Relaxed point defects in Cs6PdI4 (R-3c)

Each is one defect in a periodic cell, named by the atoms that it adds and removes. Nearby atoms may have rearranged, and its site needn't be the most stable one. Unless it was free, the lattice is the bulk crystal's, which may come from another functional.

One I vacancy (Cs36I23Pd6, net moment 1 μB), relaxed in r2SCAN+rVV10:
65
Lattice="-7.2758 -12.602 0 -7.2758 12.602 0 0 0 -18.6444" pbc="T T T"
Pd 0 0 -18.575
Cs -8.957 -6.273 -17.471
Cs -4.64 -4.621 -17.471
Cs -8.23 -1.708 -17.471
I -5.571 -8.395 -17.105
I -11.761 -3.579 -17.105
I -4.495 -0.627 -17.105
I -7.276 4.201 -17.089
Cs -11.905 0.423 -16.671
Cs -1.689 2.081 -16.671
Cs -8.233 10.099 -16.671
Pd -7.276 -4.201 -15.54
Cs -5.587 2.127 -14.354
Cs -9.916 3.775 -14.354
Cs -6.325 6.7 -14.354
I -2.804 -4.857 -13.983
I -8.943 0 -13.983
I -2.804 4.857 -13.983
Cs -6.325 -6.7 -13.612
Cs -9.916 -3.775 -13.612
Cs -5.587 -2.127 -13.612
Pd -7.276 4.201 -12.427
Cs -8.233 -10.099 -11.296
Cs -1.689 -2.081 -11.296
Cs -11.905 -0.423 -11.296
I -7.276 -4.201 -10.878
I -4.495 0.627 -10.862
I -11.761 3.579 -10.862
I -5.571 8.395 -10.862
Cs -8.23 1.708 -10.496
Cs -4.64 4.621 -10.496
Cs -8.957 6.273 -10.496
Pd 0 0 -9.391
Cs -5.589 -6.271 -8.145
Cs -9.912 -4.627 -8.145
Cs -6.327 -1.704 -8.145
I -8.97 -8.41 -7.781
I -2.783 -3.563 -7.781
I -10.074 -0.629 -7.781
I -7.276 4.201 -7.76
Cs -2.633 0.417 -7.41
Cs -12.874 2.072 -7.41
Cs -6.32 10.114 -7.41
Pd -7.276 -4.201 -6.211
Cs -8.96 2.121 -5.034
Cs -4.633 3.782 -5.034
Cs -8.234 6.699 -5.034
I -4.495 -7.786 -4.661
I -5.561 0 -4.661
I 0 0 -4.661
I -4.495 7.786 -4.661
Cs -8.234 -6.699 -4.289
Cs -4.633 -3.782 -4.289
Cs -8.96 -2.121 -4.289
Pd -7.276 4.201 -3.111
Cs -6.32 -10.114 -1.912
Cs -12.874 -2.072 -1.912
Cs -2.633 -0.417 -1.912
I -7.276 -4.201 -1.562
I -10.074 0.629 -1.542
I -2.783 3.563 -1.542
I -8.97 8.41 -1.542
Cs -6.327 1.704 -1.177
Cs -9.912 4.627 -1.177
Cs -5.589 6.271 -1.177
